Relaxed crystal structures

ZnAlAsTe (R3m), relaxed in r2SCAN:
{"group": "R3m", "cell": {"a": 4.144, "c": 20.585}, "sites": [["Al", "3a", 0, 0, 0], ["Te", "3a", 0, 0, 0.1296], ["Zn", "3a", 0, 0, 0.5142], ["As", "3a", 0, 0, 0.6322]]}

ZnAl2SnAs4 (I-42m), relaxed in r2SCAN:
{"group": "I-42m", "cell": {"a": 5.773, "c": 11.535}, "sites": [["Sn", "2a", 0, 0, 0], ["Zn", "2b", 0, 0, 0.5], ["Al", "4d", 0, 0.5, 0.25], ["As", "8i", 0.2615, 0.2615, 0.13]]}

In3GaAl4As8 (P-42m), relaxed in r2SCAN:
{"group": "P-42m", "cell": {"a": 5.834, "c": 11.658}, "sites": [["In", "1a", 0, 0, 0], ["Ga", "1d", 0.5, 0.5, 0], ["In", "1b", 0.5, 0.5, 0.5], ["In", "1c", 0, 0, 0.5], ["Al", "4m", 0, 0.5, 0.2451], ["As", "4n", 0.2614, 0.2614, 0.1279], ["As", "4n", 0.2485, 0.2485, 0.6383]]}

Ga4AlAs5 (I-4m2), relaxed in r2SCAN:
{"group": "I-4m2", "cell": {"a": 4.011, "c": 28.305}, "sites": [["Al", "2a", 0, 0, 0], ["Ga", "4e", 0, 0, 0.2], ["Ga", "4e", 0, 0, 0.3999], ["As", "2c", 0, 0.5, 0.25], ["As", "4f", 0, 0.5, 0.0499], ["As", "4f", 0, 0.5, 0.6501]]}

Ga4AlAs5 (R3m), relaxed in r2SCAN:
{"group": "R3m", "cell": {"a": 4.009, "c": 49.076}, "sites": [["Al", "3a", 0, 0, 0], ["Ga", "3a", 0, 0, 0.2001], ["Ga", "3a", 0, 0, 0.4002], ["Ga", "3a", 0, 0, 0.6001], ["Ga", "3a", 0, 0, 0.8001], ["As", "3a", 0, 0, 0.0501], ["As", "3a", 0, 0, 0.2501], ["As", "3a", 0, 0, 0.4502], ["As", "3a", 0, 0, 0.6502], ["As", "3a", 0, 0, 0.8501]]}

Ga4AlAs5 (I-4), relaxed in r2SCAN:
{"group": "I-4", "cell": {"a": 8.962, "c": 5.669}, "sites": [["Al", "2a", 0, 0, 0], ["Ga", "8g", 0.1998, 0.4, -0.0003], ["As", "2c", 0, 0.5, 0.25], ["As", "8g", 0.1999, 0.9, 0.2502]]}
